Relaxed surfaces of TiO2 (P42/mnm)

Miller indices refer to the conventional cell with roughly a = 4.6 Å, c = 3.0 Å. A slab's termination, or an adsorbate's site, needn't be the most stable one. Unless it was free, the lattice is the bulk crystal's, which may come from another functional.

A (110) slab (20 O and 10 Ti atoms), relaxed in r2SCAN+rVV10+U:
30
Lattice="2.9643 0 0 0 6.4831 0 0 0 30.2012" pbc="T T F"
O 0 0 7.343
Ti 1.482 0 8.406
O 1.482 2.028 8.453
O 1.482 4.455 8.453
Ti 0 3.242 8.767
O 0 0 9.882
O 0 3.242 10.576
Ti 0 0 11.744
O 1.482 1.297 11.844
O 1.482 5.186 11.844
Ti 1.482 3.242 11.929
O 0 3.242 13.118
O 0 0 13.827
Ti 1.482 0 15.101
O 1.482 1.996 15.101
Ti 0 3.242 15.101
O 1.482 4.487 15.101
O 0 0 16.374
O 0 3.242 17.084
Ti 1.482 3.242 18.272
O 1.482 1.297 18.358
O 1.482 5.186 18.358
Ti 0 0 18.457
O 0 3.242 19.625
O 0 0 20.319
Ti 0 3.242 21.434
O 1.482 2.028 21.748
O 1.482 4.455 21.748
Ti 1.482 0 21.795
O 0 0 22.858

A (100) slab (12 O and 6 Ti atoms), relaxed in r2SCAN+rVV10+U:
18
Lattice="2.9643 0 0 0 4.5843 0 0 0 27.9532" pbc="T T F"
O 1.482 3.921 7.295
Ti 0 4.429 8.262
O 1.482 1.035 9.047
O 0 3.231 9.654
Ti 1.482 2.186 10.507
O 0 1.362 11.395
O 1.482 3.663 11.944
Ti 0 4.493 12.839
O 1.482 0.893 13.71
O 0 3.185 14.243
Ti 1.482 2.201 15.114
O 0 1.371 16.009
O 1.482 3.654 16.558
Ti 0 4.478 17.446
O 1.482 0.939 18.299
O 0 3.327 18.906
Ti 1.482 2.137 19.691
O 0 1.629 20.658

A (301) slab (32 O and 16 Ti atoms), relaxed in r2SCAN+rVV10+U:
48
Lattice="4.5843 0 0 0 10.005 0 0 0 24.4427" pbc="T T F"
O 0.619 4.22 7.231
O 1.673 9.222 7.231
O 3.477 1.282 7.279
O 3.399 6.285 7.279
Ti 4.519 2.656 7.876
Ti 2.358 7.659 7.876
Ti 2.421 0.373 8.469
Ti 4.456 5.375 8.469
O 1.326 1.95 8.796
O 0.966 6.952 8.796
O 3.512 3.722 8.944
O 3.364 8.724 8.944
O 3.351 1.272 10.112
O 1.329 4.58 10.081
O 3.525 6.274 10.112
O 0.963 9.582 10.081
Ti 2.284 2.901 10.358
Ti 0.008 7.904 10.358
Ti 0.045 0.548 11.363
Ti 2.247 5.551 11.363
O 0.983 2.229 11.531
O 1.309 7.232 11.531
O 3.218 3.87 11.641
O 3.658 8.873 11.641
O 0.926 4.836 12.802
O 1.366 9.838 12.802
O 3.602 1.474 12.912
O 3.275 6.477 12.912
Ti 4.539 3.155 13.08
Ti 2.337 8.158 13.08
Ti 2.3 0.802 14.085
Ti 4.576 5.805 14.085
O 1.233 2.432 14.331
O 1.059 7.434 14.331
O 3.621 4.126 14.361
O 3.255 9.129 14.361
O 1.22 4.984 15.498
O 1.072 9.987 15.498
O 3.258 1.754 15.647
O 3.618 6.756 15.647
Ti 2.164 3.33 15.974
Ti 0.129 8.333 15.974
Ti 0.066 1.047 16.567
Ti 2.226 6.05 16.567
O 1.107 2.421 17.164
O 2.911 4.486 17.212
O 1.185 7.424 17.164
O 3.965 9.489 17.212

A (310) slab (32 O and 16 Ti atoms), relaxed in r2SCAN+rVV10+U with the first 20 atoms held:
48
Lattice="2.9643 0 0 0 14.4967 0 0 0 27.9979" pbc="T T F"
O 0 0.567 11.699
O 1.482 12.731 11.95
O 1.482 6.115 12.266
O 0 3.782 12.517
Ti 1.482 0 12.833
Ti 0 7.248 12.833
O 0 10.715 13.149
O 1.482 8.382 13.4
O 1.482 1.766 13.716
O 0 13.93 13.966
Ti 0 2.899 14.282
Ti 1.482 10.148 14.282
O 0 6.366 14.598
O 1.482 4.033 14.849
O 1.482 11.913 15.165
O 0 9.581 15.416
Ti 1.482 5.799 15.732
Ti 0 13.047 15.732
O 0 2.017 16.048
O 1.482 14.181 16.299
O 0 13.215 7.342
Ti 1.482 13.16 8.427
O 0 8.962 8.846
O 1.482 0.405 9.154
O 0 12.449 9.645
Ti 1.482 8.79 9.939
Ti 0 1.419 10.08
O 1.482 2.533 10.297
O 0 4.864 10.262
O 1.482 10.462 10.798
O 0 8.028 11.087
Ti 1.482 4.484 11.299
Ti 0 11.621 11.362
O 1.482 7.481 16.713
O 0 5.209 16.883
Ti 0 8.776 17.076
Ti 1.482 1.456 17.171
O 0 12.17 17.404
O 1.482 9.639 17.821
O 1.482 3.095 18.152
O 0 0.843 18.312
Ti 0 4.417 18.583
Ti 1.482 11.649 18.795
O 1.482 5.216 19.341
O 0 10.996 19.646
O 1.482 13.311 19.69
Ti 0 0.153 20.04
O 1.482 0.985 20.774
